Relaxed structures from a DFT study of the aqueous equilibrium [ZnCl2(H2O)2] ⇌ [ZnCl2(OH)(H2O)]⁻ + H⁺

They can include metastable forms and fragments. Learned potentials proposed many of the starting structures.

A dissolved species (2 Cl, 4 H, 2 O and 1 Zn atoms, singlet), relaxed in B3LYP-D4 in a continuum of water:
9
pbc="F F F"
Zn -0.903 -0.186 -0.045
Cl -1.873 0.033 -2.053
Cl -1.92 -0.822 1.846
O 0.735 -1.443 -0.309
O 0.066 1.611 0.35
H 1.335 -1.187 -1.03
H 1.3 -1.555 0.474
H 0.627 1.939 -0.373
H 0.633 1.609 1.14

A dissolved species (2 Cl, 6 H, 3 O and 1 Zn atoms, singlet), relaxed in B3LYP-D4 in a continuum of water:
12
pbc="F F F"
Zn -0.321 -0.072 -0.296
Cl 0.394 -1.512 -1.913
Cl -2.371 0.909 -0.088
O 0.577 1.718 -1.277
O -0.817 -1.718 1.137
O 1.052 0.419 1.208
H 1.358 -0.338 1.734
H 0.902 1.509 -2.169
H -0.817 -2.581 0.692
H 1.852 0.872 0.895
H -0.092 2.411 -1.41
H -1.718 -1.617 1.487

A dissolved species (2 Cl, 8 H, 4 O and 1 Zn atoms, singlet), relaxed in B3LYP-D4 in a continuum of water:
15
pbc="F F F"
Zn 0.007 0.14 0.1
Cl 0.424 -1.228 1.991
Cl -0.419 1.477 -1.813
O -1.411 1.356 1.266
O -1.639 -1.225 -0.493
O 1.466 -1.048 -1.074
O 1.628 1.505 0.702
H -1.472 -2.134 -0.193
H 2.046 1.923 -0.069
H -2.117 1.716 0.704
H 1.218 -1.107 -2.011
H -1.865 0.841 1.953
H -1.736 -1.286 -1.457
H 2.344 1.037 1.161
H 1.525 -1.966 -0.764

A dissolved species (2 Cl, 6 H, 3 O and 1 Zn atoms, singlet), relaxed in B3LYP-D4 in a continuum of water:
12
pbc="F F F"
Zn -0.636 0.203 0.286
Cl -0.799 2.472 0.418
Cl -2.163 -1.374 0.898
O -1.303 0.152 -1.845
O 1.156 -0.574 -0.517
O 0.463 0.05 2.219
H 1.96 -0.338 -0.026
H -0.751 0.684 -2.441
H 0.804 -0.841 2.402
H -1.296 -0.741 -2.226
H 1.239 0.632 2.274
H 1.325 -0.325 -1.441

A dissolved species (2 Cl, 6 H, 3 O and 1 Zn atoms, singlet), relaxed in B3LYP-D4 in a continuum of water:
12
pbc="F F F"
Zn -0.298 0.602 0.274
Cl 1.266 1.811 1.406
Cl -2.509 1.051 -0.045
O 0.286 1.493 -1.688
O -0.705 -0.714 2.029
O 0.348 -1.196 -0.625
H 1.24 1.45 -1.862
H -0.13 1.06 -2.451
H -1.299 -1.456 1.831
H 0.094 -1.123 2.401
H 0.638 -1.883 -0.003
H 1.069 -1.096 -1.268

A dissolved species (2 Cl, 8 H, 4 O and 1 Zn atoms, singlet), relaxed in B3LYP-D4 in a continuum of water:
15
pbc="F F F"
Zn -0.761 -0.132 0.021
Cl -2.222 -0.337 -1.819
Cl -2.058 -0.409 1.974
O 0.864 0.398 -1.441
O 1.053 -0.064 1.359
O -0.85 2.063 0.216
O -0.118 -2.23 -0.178
H 1.647 -0.17 -1.363
H 1.581 0.743 1.245
H 0.813 -2.347 0.072
H -0.959 2.318 1.147
H -0.173 -2.526 -1.102
H -0.029 2.494 -0.072
H 0.708 -0.012 2.265
H 0.506 0.212 -2.325

A dissolved species with 12 outer waters (2 Cl, 30 H, 15 O and 1 Zn atoms, singlet), relaxed in B3LYP-D4 in a continuum of water:
48
pbc="F F F"
Zn -1.176 -0.539 0.057
Cl -1.856 -1.106 -2.105
Cl -2.612 0.432 1.626
O -0.452 1.404 -0.486
O -1.569 -2.576 0.854
O 0.826 -0.957 0.51
H 0.906 -1.585 1.269
H 0.199 1.454 -1.235
H -1.549 -3.254 0.133
H 1.299 -0.127 0.785
H -1.168 2.046 -0.729
H -2.473 -2.632 1.255
O -2.262 3.192 -1.428
H -2.351 3.993 -0.889
H -1.666 3.447 -2.177
O 1.726 1.495 1.207
H 1.621 1.578 2.19
H 0.866 1.753 0.812
O -0.54 -0.429 3.992
H -1.2 -0.159 3.323
H -0.143 -1.247 3.619
O 1.408 1.484 3.902
H 1.045 2.292 4.294
H 0.685 0.808 3.983
O -1.599 -4.224 -1.322
H -0.721 -4.563 -1.557
H -1.714 -3.429 -1.88
O 2.37 -0.331 -3.761
H 2.068 -1.033 -3.13
H 3.338 -0.369 -3.739
O 3.365 2.625 -0.663
H 3.44 3.582 -0.528
H 2.866 2.291 0.122
O -0.46 3.579 -3.457
H -0.068 4.462 -3.531
H 0.272 2.995 -3.135
O 1.384 1.84 -2.422
H 2.129 2.178 -1.868
H 1.756 1.083 -2.939
O 1.306 -2.147 -2.012
H 1.344 -1.767 -1.108
H 0.371 -2.016 -2.258
O -4.057 -2.398 1.963
H -3.9 -1.436 2.039
H -4.115 -2.714 2.878
O 0.473 -2.638 2.616
H -0.322 -2.871 2.077
H 0.91 -3.469 2.853

A dissolved species with 12 outer waters (2 Cl, 28 H, 14 O and 1 Zn atoms, singlet), relaxed in B3LYP-D4 in a continuum of water:
45
pbc="F F F"
Zn -1.984 -0.924 -0.173
Cl -2.984 -0.456 -2.176
Cl -3.387 -1.699 1.447
O -0.457 -2.219 -0.448
O -1.071 0.744 0.538
H 0.268 -1.85 -1.022
H -0.009 -2.441 0.419
H -0.661 1.307 -0.188
H -0.307 0.504 1.149
O -1.407 -3.156 3.524
H -1.658 -4.091 3.584
H -2.074 -2.757 2.926
O -3.207 2.207 1.514
H -2.405 1.682 1.283
H -3.805 1.569 1.933
O 0.731 -2.641 1.891
H 0.037 -2.914 2.539
H 1.461 -3.302 1.947
O 2.344 0.914 -0.347
H 3.232 1.328 -0.462
H 1.682 1.565 -0.665
O -1.71 4.219 -1.777
H -1.707 4.936 -1.124
H -2.512 3.677 -1.561
O 1.523 -1.136 -1.908
H 1.947 -0.433 -1.347
H 2.239 -1.71 -2.22
O -0.131 0.444 -3.462
H -1.019 0.114 -3.226
H 0.485 -0.193 -3.032
O 0.081 2.2 -1.351
H -0.485 3 -1.494
H -0.004 1.66 -2.175
O -3.823 2.588 -1.159
H -3.612 1.714 -1.539
H -3.696 2.463 -0.187
O 4.875 1.963 -0.645
H 5.072 2.67 -0.01
H 5.02 2.37 -1.514
O 1.063 0.094 1.959
H 1.041 -0.892 1.97
H 1.672 0.339 1.224
O 2.79 -4.469 2.017
H 3.647 -4.038 2.166
H 2.904 -4.953 1.184

A dissolved species with 12 outer waters (2 Cl, 32 H, 16 O and 1 Zn atoms, singlet), relaxed in B3LYP-D4 in a continuum of water:
51
pbc="F F F"
Zn -0.793 1.703 0.121
Cl -1.657 1.572 -2.163
Cl -2.79 1.283 1.441
O 1.226 2.145 -0.785
O 0.393 1.83 2.062
O -1.085 3.813 0.222
O -0.194 -0.35 0.214
H 1.944 1.921 -0.149
H 1.323 1.539 1.899
H 0.74 -0.558 -0.038
H -0.861 4.153 1.122
H -0.766 -0.995 -0.278
H -0.472 4.282 -0.394
H 0.029 1.187 2.691
H 1.363 1.541 -1.544
O -1.753 -3.527 1.516
H -2.483 -4.001 1.942
H -1.589 -2.716 2.065
O 0.819 4.742 -1.544
H 1.17 3.844 -1.343
H 1.459 5.359 -1.158
O -1.063 -1.173 2.701
H -1.82 -0.557 2.682
H -0.583 -0.917 1.878
O 2.358 -0.957 -0.575
H 2.163 -0.607 -1.466
H 2.315 -1.946 -0.669
O 1.987 -3.594 -1.047
H 1.305 -3.342 -1.715
H 1.488 -4.019 -0.31
O 1.081 0.206 -2.89
H 0.161 0.556 -2.851
H 1.423 0.473 -3.757
O -1.835 -2.211 -0.909
H -1.923 -2.766 -0.1
H -2.658 -1.67 -0.967
O 2.846 1.072 1.152
H 2.849 0.232 0.633
H 3.761 1.254 1.411
O -3.902 -0.388 -1.043
H -3.762 0.024 -0.164
H -3.366 0.196 -1.621
O 0.668 -4.773 1.084
H -0.222 -4.381 1.255
H 0.502 -5.717 0.94
O 0.126 -2.544 -2.831
H -0.625 -2.444 -2.202
H 0.496 -1.642 -2.909
O -0.315 4.381 2.803
H 0.429 4.998 2.877
H 0.093 3.491 2.709

A dissolved species with 12 outer waters (2 Cl, 32 H, 16 O and 1 Zn atoms, singlet), relaxed in B3LYP-D4 in a continuum of water:
51
pbc="F F F"
Zn -0.442 -1.429 0.619
Cl 0.213 -3.249 -0.86
Cl 1.176 -1.801 2.407
O 0.935 -0.026 -0.287
O -1.953 -0.801 -0.908
O -1.216 0.382 1.692
O -1.969 -2.556 1.614
H 1.103 0.737 0.294
H 0.749 0.333 -1.194
H -1.639 -0.956 -1.828
H -2.152 0.165 -0.834
H -1.832 0.117 2.414
H -1.707 0.983 1.083
H -2.294 -2.057 2.399
H -2.752 -2.662 1.023
O 0.654 0.786 -2.865
H 0.162 -0.002 -3.184
H 1.602 0.622 -3.079
O -2.582 -0.858 3.702
H -1.837 -0.903 4.354
H -3.391 -0.683 4.204
O -0.27 -1.039 5.103
H 0.242 -1.263 4.29
H 0.064 -0.169 5.371
O -0.761 -1.539 -3.286
H -0.367 -2.257 -2.74
H -1.214 -1.974 -4.024
O 1.827 3.364 0.203
H 2.577 2.986 -0.315
H 1.679 2.74 0.947
O 1.19 1.549 2.253
H 0.263 1.219 2.168
H 1.688 0.744 2.475
O -0.26 3.074 -1.563
H 0.049 2.324 -2.117
H 0.471 3.206 -0.907
O -2.282 1.833 -0.34
H -1.565 2.371 -0.784
H -3.1 2.348 -0.397
O -3.927 -2.594 -0.314
H -3.356 -1.862 -0.65
H -4.762 -2.171 -0.06
O 3.35 0.248 -2.975
H 3.916 0.017 -3.727
H 3.341 -0.542 -2.375
O 3.071 -1.623 -1.018
H 2.415 -1.014 -0.607
H 2.523 -2.407 -1.202
O 3.914 2.433 -1.369
H 4.703 2.206 -0.854
H 3.755 1.651 -1.949

A dissolved species (2 Cl, 3 H, 2 O and 1 Zn atoms, charge -1, singlet), relaxed in B3LYP-D4 in a continuum of water:
8
pbc="F F F"
Zn -0.005 -0.015 -0.749
Cl -1.224 1.811 -1.401
Cl -0.449 -1.987 -1.821
O 1.873 0.254 -0.408
O -0.91 -0.41 1.168
H 2.041 1.184 -0.2
H -0.818 0.332 1.789
H -0.507 -1.169 1.622

A dissolved species (2 Cl, 1 H, 1 O and 1 Zn atoms, charge -1, singlet), relaxed in B3LYP-D4 in a continuum of water:
5
pbc="F F F"
Zn 0.264 -0.182 0.241
Cl 0.988 -1.772 -1.168
Cl 1.13 -0.086 2.307
O -1.046 1.093 -0.234
H -1.335 0.948 -1.147

A dissolved species (2 Cl, 3 H, 2 O and 1 Zn atoms, charge -1, singlet), relaxed in B3LYP-D4 in a continuum of water:
8
pbc="F F F"
Zn -0.044 0.147 -0.69
Cl -1.596 1.615 -1.51
Cl -0.267 -2.025 -1.394
O 1.745 0.849 -0.571
O -0.643 0.07 1.377
H 2.386 0.128 -0.644
H -0.051 -0.477 1.92
H -1.529 -0.307 1.512

A dissolved species (2 Cl, 3 H, 2 O and 1 Zn atoms, charge -1, singlet), relaxed in B3LYP-D4 in a continuum of water:
8
pbc="F F F"
Zn 0.306 0.44 -0.454
Cl 2.569 0.486 -0.103
Cl -0.364 -0.197 -2.549
O -0.339 -1.276 0.684
O -0.625 1.888 0.408
H -0.091 -1.22 1.623
H -1.506 1.99 0.02
H 0.048 -2.11 0.37

A dissolved species (2 Cl, 3 H, 2 O and 1 Zn atoms, charge -1, singlet), relaxed in B3LYP-D4 in a continuum of water:
8
pbc="F F F"
Zn -0.741 0.004 0.164
Cl -1.63 1.814 1.245
Cl -1.811 -0.681 -1.742
O 1.029 0.895 -0.693
O -0.103 -1.359 1.367
H 1.561 0.26 -1.202
H 0.06 -2.178 0.879
H 1.635 1.244 -0.018

A dissolved species with 12 outer waters (2 Cl, 27 H, 14 O and 1 Zn atoms, charge -1, singlet), relaxed in B3LYP-D4 in a continuum of water:
44
pbc="F F F"
Zn -0.481 -0.823 -1.541
Cl -1.484 0.725 -2.954
Cl -0.87 -2.94 -2.364
O 1.368 -0.404 -1.119
O -1.313 -0.684 0.339
H 1.917 -0.314 -1.923
H -0.618 -0.498 1.034
H -1.721 -1.539 0.664
O 2.947 0.271 -3.423
H 3.038 1.197 -3.088
H 3.85 -0.08 -3.434
O -2.921 1.576 0.758
H -2.396 0.749 0.676
H -3.561 1.506 0.015
O 1.463 2.079 -0.212
H 0.558 2.448 -0.359
H 1.405 1.119 -0.518
O 0.262 -4.076 0.426
H 0.961 -3.401 0.598
H -0.025 -3.875 -0.488
O 3.043 2.804 -2.319
H 2.569 3.457 -2.855
H 2.453 2.633 -1.539
O -2.087 -2.988 1.454
H -1.89 -2.688 2.372
H -1.267 -3.46 1.17
O -1.076 3.045 -0.72
H -1.193 2.522 -1.537
H -1.715 2.621 -0.097
O -1.255 -1.918 3.897
H -1.902 -1.32 4.301
H -0.613 -1.327 3.433
O -4.4 1.171 -1.597
H -3.583 1.03 -2.118
H -4.803 1.964 -1.984
O 2.079 -2.017 0.779
H 3.04 -2.122 0.841
H 1.9 -1.405 -0.015
O 0.469 -0.474 2.332
H 1.164 -1.04 1.915
H 0.892 0.41 2.475
O 1.615 2.003 2.481
H 1.635 2.082 1.489
H 2.544 1.981 2.756
